Relaxed structures: Pm-3m ScAl3(110) on P4/mcc NbTe4(100)

6 cells of ScAl3(110) on 3 of NbTe4(100), with [1-11] along [001]; the film is strained by −1.7% and −2.4% in the plane and +1.3% along its normal. The learned potential PET-MAD placed the film on the substrate, for up to three pairs of terminations. DFT then relaxed up to 6 Å on each side of the interface, with the rest of the substrate held and the rest of the film rigid, and the same atoms of each slab alone.

The interface (72 Al, 12 Nb, 24 Sc and 48 Te atoms), relaxed in r2SCAN+rVV10:
156
Lattice="0 6.8945 0 -19.6489 0 0 0 0 35.84" pbc="T T F"
Te -19.015 3.455 6.538
Te -12.465 3.455 6.538
Te -5.915 3.455 6.538
Te -13.739 6.892 6.538
Te -7.19 6.892 6.538
Te -0.64 6.892 6.538
Te -17.587 -0.001 7.621
Te -11.037 -0.001 7.621
Te -4.488 -0.001 7.621
Te -15.165 3.453 7.62
Te -8.615 3.453 7.62
Te -2.065 3.453 7.62
Nb -13.1 1.731 8.749
Nb -6.55 1.731 8.749
Nb -0.001 1.731 8.749
Nb -13.101 5.178 8.752
Nb -6.551 5.178 8.752
Nb -0.001 5.178 8.752
Te -15.247 0.003 9.617
Te -8.698 0.003 9.617
Te -2.148 0.003 9.617
Te -17.501 3.452 9.614
Te -10.951 3.452 9.614
Te -4.401 3.452 9.614
Te -18.619 0.003 10.858
Te -12.069 0.003 10.858
Te -5.519 0.003 10.858
Te -14.132 3.447 10.857
Te -7.583 3.447 10.857
Te -1.033 3.447 10.857
Te -5.629 3.58 12.909
Te -7.484 0.15 13.013
Te -12.208 3.184 13.049
Te -18.764 3.749 13.211
Te -0.692 0.305 13.266
Te -13.898 6.589 13.266
Te -8.793 3.526 13.999
Te -2.253 3.774 14.193
Te -4.681 0.198 14.342
Te -11.161 6.623 14.437
Te -15.259 3.259 14.492
Te -17.813 0.307 14.661
Nb -6.682 5.137 15.012
Nb -6.666 2.1 15.092
Nb -13.141 1.614 15.251
Nb -0.171 2.321 15.425
Nb -12.992 4.647 15.402
Nb -0.135 5.268 15.379
Te -2.257 0.345 16.101
Te -10.835 2.932 16.085
Te -4.558 3.725 16.133
Te -8.518 0.135 16.163
Te -14.869 6.566 16.526
Te -17.641 3.783 16.651
Te -7.579 3.75 17.313
Te -1.459 3.921 17.474
Te -13.799 3.058 17.704
Te -19.419 0.669 17.901
Te -11.597 5.747 17.865
Te -5.286 0.48 18.038
Sc -2.632 0.663 19.298
Sc -12.671 0.924 19.337
Sc -9.184 5.331 19.298
Al -14.551 5.641 19.337
Al -10.774 3.002 19.419
Sc -16.008 3.145 19.387
Sc -19.043 5.17 19.367
Sc -5.899 2.967 19.463
Al -7.613 0.711 19.568
Al -4.302 5.247 19.609
Al -17.355 0.689 19.657
Al -0.966 2.881 19.767
Al -10.112 0.734 20.887
Al -8.422 3.038 20.889
Al -3.481 2.962 20.946
Al -6.777 5.301 20.932
Al -1.88 5.302 20.948
Al -11.753 5.405 20.891
Al -15.017 0.866 20.972
Al -18.269 3 21.023
Al -13.417 3.127 20.953
Al -16.697 5.343 20.99
Al -0.237 0.598 21.088
Al -5.116 0.701 21.069
Sc -7.627 0.735 22.441
Al -2.701 0.697 22.422
Al -12.542 0.776 22.356
Al -5.976 3.024 22.416
Al -15.82 3.067 22.42
Sc -10.911 3.063 22.373
Sc -14.198 5.392 22.387
Al -9.279 5.355 22.352
Sc -17.448 0.729 22.505
Sc -1.078 3.001 22.494
Al -19.083 5.288 22.454
Sc -4.341 5.298 22.491
Al -10.11 0.727 23.838
Al -13.367 3.046 23.841
Al -8.444 3.049 23.847
Al -6.83 5.311 23.846
Al -11.716 5.361 23.837
Al -5.163 0.729 23.886
Al -0.267 0.7 23.9
Al -14.973 0.766 23.877
Al -18.261 3.043 23.891
Al -3.541 2.995 23.881
Al -16.635 5.328 23.898
Al -1.876 5.337 23.88
Al -17.45 0.733 25.354
Sc -12.539 0.734 25.36
Al -7.626 0.733 25.354
Sc -2.715 0.734 25.36
Sc -15.814 3.032 25.36
Al -10.9 3.031 25.354
Sc -5.99 3.032 25.36
Al -1.076 3.031 25.354
Sc -19.089 5.33 25.36
Al -14.175 5.33 25.354
Sc -9.265 5.33 25.36
Al -4.351 5.33 25.354
Al -14.986 0.747 26.837
Al -10.092 0.717 26.837
Al -5.161 0.747 26.837
Al -0.268 0.717 26.837
Al -18.261 3.045 26.837
Al -13.367 3.015 26.837
Al -8.436 3.045 26.837
Al -3.542 3.015 26.837
Al -16.642 5.313 26.837
Al -11.711 5.343 26.837
Al -6.817 5.313 26.837
Al -1.887 5.343 26.837
Sc -17.456 0.732 28.225
Sc -7.631 0.732 28.225
Sc -10.906 3.03 28.225
Sc -1.081 3.03 28.225
Sc -14.181 5.328 28.225
Sc -4.356 5.328 28.225
Al -12.541 0.73 28.448
Al -2.717 0.73 28.448
Al -15.816 3.029 28.448
Al -5.992 3.029 28.448
Al -19.091 5.327 28.448
Al -9.267 5.327 28.448
Al -10.121 0.686 29.698
Al -0.297 0.686 29.698
Al -14.971 0.774 29.706
Al -5.146 0.774 29.706
Al -13.396 2.984 29.698
Al -3.571 2.984 29.698
Al -18.245 3.073 29.706
Al -8.421 3.073 29.706
Al -16.671 5.282 29.698
Al -6.846 5.282 29.698
Al -11.696 5.371 29.706
Al -1.871 5.371 29.706

The strained slab of Pm-3m ScAl3(110) alone (72 Al and 24 Sc atoms), relaxed in r2SCAN+rVV10:
96
Lattice="0 6.8945 0 -19.6489 0 0 0 0 24" pbc="T T F"
Al -17.391 0.922 6.95
Sc -12.478 0.922 6.91
Al -7.566 0.922 6.95
Sc -2.654 0.922 6.91
Sc -15.753 3.22 6.91
Al -10.841 3.22 6.95
Sc -5.929 3.22 6.91
Al -1.017 3.22 6.95
Sc -19.028 5.518 6.91
Al -14.116 5.518 6.95
Sc -9.204 5.518 6.91
Al -4.291 5.518 6.95
Al -14.943 0.922 8.345
Al -10.015 0.922 8.345
Al -5.118 0.922 8.345
Al -0.19 0.922 8.345
Al -18.217 3.22 8.345
Al -13.289 3.22 8.345
Al -8.393 3.22 8.345
Al -3.465 3.22 8.345
Al -16.564 5.518 8.345
Al -11.668 5.518 8.345
Al -6.74 5.518 8.345
Al -1.843 5.518 8.345
Al -12.479 0.922 9.825
Al -2.654 0.922 9.825
Al -15.754 3.22 9.825
Al -5.929 3.22 9.825
Al -19.028 5.518 9.825
Al -9.204 5.518 9.825
Sc -17.391 0.921 9.888
Sc -7.566 0.921 9.888
Sc -10.841 3.22 9.888
Sc -1.017 3.22 9.888
Sc -14.116 5.518 9.888
Sc -4.292 5.518 9.888
Al -14.923 0.938 11.277
Al -10.034 0.904 11.277
Al -5.099 0.938 11.277
Al -0.209 0.904 11.277
Al -18.198 3.236 11.277
Al -13.308 3.203 11.277
Al -8.374 3.236 11.277
Al -3.484 3.203 11.277
Al -16.583 5.501 11.277
Al -11.649 5.534 11.277
Al -6.759 5.501 11.277
Al -1.824 5.534 11.277
Al -17.389 0.921 12.761
Sc -12.479 0.921 12.766
Al -7.565 0.921 12.761
Sc -2.654 0.921 12.766
Sc -15.754 3.219 12.766
Al -10.84 3.219 12.761
Sc -5.929 3.219 12.766
Al -1.015 3.219 12.761
Sc -19.028 5.518 12.766
Al -14.114 5.517 12.761
Sc -9.204 5.518 12.766
Al -4.29 5.517 12.761
Al -14.925 0.934 14.243
Al -10.031 0.904 14.244
Al -5.101 0.934 14.243
Al -0.207 0.904 14.244
Al -18.2 3.233 14.243
Al -13.306 3.202 14.244
Al -8.375 3.233 14.243
Al -3.482 3.202 14.244
Al -16.581 5.501 14.244
Al -11.65 5.531 14.243
Al -6.756 5.501 14.244
Al -1.826 5.531 14.243
Sc -17.395 0.919 15.631
Sc -7.57 0.919 15.631
Sc -10.845 3.217 15.631
Sc -1.021 3.217 15.631
Sc -14.12 5.516 15.631
Sc -4.295 5.516 15.631
Al -12.481 0.918 15.855
Al -2.656 0.918 15.855
Al -15.755 3.216 15.855
Al -5.931 3.216 15.855
Al -19.03 5.514 15.855
Al -9.206 5.514 15.855
Al -10.06 0.874 17.105
Al -0.236 0.874 17.105
Al -14.91 0.962 17.113
Al -5.085 0.962 17.113
Al -13.335 3.172 17.105
Al -3.511 3.172 17.105
Al -18.185 3.26 17.113
Al -8.36 3.26 17.113
Al -16.61 5.47 17.105
Al -6.785 5.47 17.105
Al -11.635 5.558 17.113
Al -1.811 5.558 17.113

The interface (72 Al, 12 Nb, 24 Sc and 48 Te atoms), relaxed in r2SCAN+rVV10:
156
Lattice="0 6.8945 0 -19.6489 0 0 0 0 36" pbc="T T F"
Te -19.015 3.455 6.532
Te -12.465 3.455 6.532
Te -5.915 3.455 6.532
Te -13.739 6.892 6.532
Te -7.19 6.892 6.532
Te -0.64 6.892 6.532
Te -17.587 -0.001 7.615
Te -11.037 -0.001 7.615
Te -4.488 -0.001 7.615
Te -15.165 3.453 7.614
Te -8.615 3.453 7.614
Te -2.065 3.453 7.614
Nb -13.1 1.731 8.743
Nb -6.55 1.731 8.743
Nb -0.001 1.731 8.743
Nb -13.101 5.178 8.745
Nb -6.551 5.178 8.745
Nb -0.001 5.178 8.745
Te -15.247 0.003 9.611
Te -8.698 0.003 9.611
Te -2.148 0.003 9.611
Te -17.501 3.452 9.607
Te -10.951 3.452 9.607
Te -4.401 3.452 9.607
Te -18.619 0.003 10.851
Te -12.069 0.003 10.851
Te -5.519 0.003 10.851
Te -14.132 3.447 10.851
Te -7.583 3.447 10.851
Te -1.033 3.447 10.851
Te -18.72 3.674 13.036
Te -7.526 6.727 12.959
Te -0.842 0.258 13.087
Te -12.207 3.298 13.063
Te -5.711 3.306 13.068
Te -13.987 6.76 13.112
Te -2.231 3.638 14.069
Te -11.016 6.724 14.23
Te -4.404 6.782 14.186
Te -8.569 3.274 14.275
Te -17.719 0.25 14.42
Te -15.178 3.347 14.353
Nb -0.104 5.249 15.13
Nb -6.565 1.361 15.15
Nb -13.084 1.603 15.247
Nb -13.074 4.944 15.237
Nb -6.548 5.181 15.159
Nb -0.093 2.202 15.254
Te -4.507 3.282 16.007
Te -2.095 0.293 16.105
Te -10.89 3.272 16.162
Te -8.72 6.66 16.19
Te -15.286 6.847 16.181
Te -17.62 3.791 16.35
Te -1.343 3.855 17.224
Te -7.29 3.168 17.337
Te -12.122 6.676 17.322
Te -5.592 6.595 17.501
Te -13.722 3.267 17.574
Te -18.9 0.583 17.836
Al -16.333 0.484 18.886
Al -17.965 5.074 18.914
Al -10.303 3.289 19.282
Al -2.194 0.849 19.393
Al -7.185 1.012 19.352
Al -15.582 3.084 19.438
Al -5.423 3.221 19.371
Al -3.76 5.535 19.401
Al -8.843 5.577 19.38
Al -13.705 5.665 19.383
Al -11.937 1.009 19.604
Al -0.44 3.271 19.565
Al -4.641 0.948 20.704
Al -11.185 5.551 20.74
Sc -19.33 0.844 20.766
Al -14.447 0.947 20.833
Sc -12.879 3.296 20.808
Al -7.933 3.3 20.754
Al -1.392 5.494 20.787
Al -17.774 3.2 20.876
Sc -3 3.196 20.893
Sc -16.046 5.47 20.945
Sc -6.297 5.566 20.854
Sc -9.517 0.973 20.958
Al -16.911 0.894 22.269
Al -2.174 0.897 22.289
Al -7.07 0.955 22.319
Al -15.266 3.198 22.33
Al -5.467 3.233 22.301
Al -10.382 3.272 22.29
Al -18.568 5.483 22.288
Al -13.608 5.545 22.344
Al -8.746 5.528 22.304
Al -3.81 5.524 22.291
Al -12.007 0.955 22.369
Al -0.557 3.189 22.365
Al -19.369 0.905 23.756
Sc -14.47 0.92 23.793
Al -9.546 0.936 23.802
Sc -4.638 0.931 23.77
Sc -17.733 3.212 23.777
Al -12.822 3.233 23.775
Sc -7.917 3.231 23.781
Al -3.002 3.216 23.785
Al -16.101 5.516 23.808
Sc -11.181 5.53 23.795
Al -6.273 5.53 23.769
Sc -1.367 5.516 23.8
Al -16.911 0.93 25.265
Al -12.007 0.918 25.264
Al -7.087 0.93 25.265
Al -2.183 0.918 25.264
Al -15.282 3.216 25.264
Al -10.361 3.228 25.265
Al -5.457 3.216 25.264
Al -0.537 3.228 25.265
Al -18.557 5.514 25.264
Al -13.636 5.527 25.265
Al -8.732 5.514 25.264
Al -3.812 5.527 25.265
Sc -19.373 0.924 26.66
Al -14.461 0.925 26.736
Sc -9.549 0.924 26.66
Al -4.636 0.925 26.736
Al -17.736 3.223 26.736
Sc -12.824 3.222 26.66
Al -7.911 3.223 26.736
Sc -2.999 3.222 26.66
Sc -16.098 5.52 26.66
Al -11.186 5.521 26.736
Sc -6.274 5.52 26.66
Al -1.362 5.521 26.736
Al -16.919 0.92 28.215
Al -12.001 0.931 28.212
Al -7.095 0.92 28.215
Al -2.176 0.931 28.212
Al -15.276 3.23 28.212
Al -10.37 3.218 28.215
Al -5.451 3.23 28.212
Al -0.545 3.218 28.215
Al -18.55 5.528 28.212
Al -13.645 5.516 28.215
Al -8.726 5.528 28.212
Al -3.82 5.516 28.215
Al -19.371 0.928 29.619
Al -9.547 0.928 29.619
Al -12.821 3.226 29.619
Al -2.997 3.226 29.619
Al -16.096 5.524 29.619
Al -6.272 5.524 29.619
Sc -14.462 0.926 29.67
Sc -4.637 0.926 29.67
Sc -17.736 3.225 29.67
Sc -7.912 3.225 29.67
Sc -11.187 5.523 29.67
Sc -1.362 5.523 29.67

The strained slab of Pm-3m ScAl3(110) alone (72 Al and 24 Sc atoms), relaxed in r2SCAN+rVV10:
96
Lattice="0 6.8945 0 -19.6489 0 0 0 0 24" pbc="T T F"
Al -12.037 0.848 6.888
Al -2.213 0.848 6.888
Al -16.91 0.932 6.887
Al -7.085 0.932 6.887
Al -15.312 3.146 6.888
Al -5.488 3.146 6.888
Al -10.36 3.23 6.887
Al -0.535 3.23 6.887
Al -18.587 5.444 6.888
Al -8.762 5.444 6.888
Al -13.635 5.528 6.887
Al -3.811 5.528 6.887
Al -14.473 0.89 8.146
Al -4.649 0.89 8.146
Al -17.748 3.188 8.146
Al -7.924 3.188 8.147
Al -11.198 5.487 8.146
Al -1.374 5.487 8.146
Sc -19.385 0.89 8.365
Sc -9.56 0.89 8.365
Sc -12.835 3.188 8.365
Sc -3.011 3.188 8.365
Sc -16.11 5.487 8.365
Sc -6.286 5.487 8.365
Al -16.914 0.916 9.745
Al -12.031 0.865 9.745
Al -7.089 0.916 9.745
Al -2.207 0.865 9.745
Al -15.306 3.163 9.745
Al -10.364 3.214 9.745
Al -5.481 3.163 9.745
Al -0.54 3.214 9.745
Al -18.581 5.461 9.745
Al -13.639 5.512 9.745
Al -8.756 5.461 9.745
Al -3.814 5.512 9.745
Al -19.384 0.891 11.218
Sc -14.472 0.891 11.232
Al -9.559 0.891 11.218
Sc -4.647 0.891 11.232
Sc -17.747 3.189 11.232
Al -12.834 3.189 11.218
Sc -7.922 3.189 11.232
Al -3.01 3.189 11.218
Al -16.109 5.487 11.218
Sc -11.197 5.487 11.232
Al -6.284 5.487 11.218
Sc -1.372 5.487 11.232
Al -16.922 0.898 12.708
Al -12.018 0.885 12.707
Al -7.098 0.898 12.708
Al -2.194 0.885 12.707
Al -15.293 3.183 12.707
Al -10.373 3.196 12.708
Al -5.469 3.183 12.707
Al -0.548 3.196 12.708
Al -18.568 5.482 12.707
Al -13.648 5.494 12.708
Al -8.743 5.482 12.707
Al -3.823 5.494 12.708
Sc -19.384 0.891 14.103
Sc -9.56 0.891 14.103
Sc -12.835 3.189 14.103
Sc -3.01 3.189 14.103
Sc -16.11 5.488 14.103
Sc -6.285 5.488 14.103
Al -14.472 0.892 14.179
Al -4.648 0.892 14.179
Al -17.747 3.19 14.179
Al -7.922 3.19 14.179
Al -11.197 5.489 14.179
Al -1.373 5.489 14.179
Al -16.931 0.888 15.658
Al -12.012 0.899 15.655
Al -7.106 0.888 15.658
Al -2.188 0.899 15.655
Al -15.287 3.197 15.655
Al -10.381 3.186 15.658
Al -5.462 3.197 15.655
Al -0.556 3.186 15.658
Al -18.562 5.495 15.655
Al -13.656 5.484 15.658
Al -8.737 5.495 15.655
Al -3.831 5.484 15.658
Al -19.382 0.895 17.062
Sc -14.473 0.894 17.113
Al -9.558 0.895 17.062
Sc -4.648 0.894 17.113
Sc -17.748 3.192 17.113
Al -12.833 3.194 17.062
Sc -7.923 3.192 17.113
Al -3.008 3.194 17.062
Al -16.107 5.492 17.062
Sc -11.198 5.49 17.113
Al -6.283 5.492 17.062
Sc -1.374 5.49 17.113
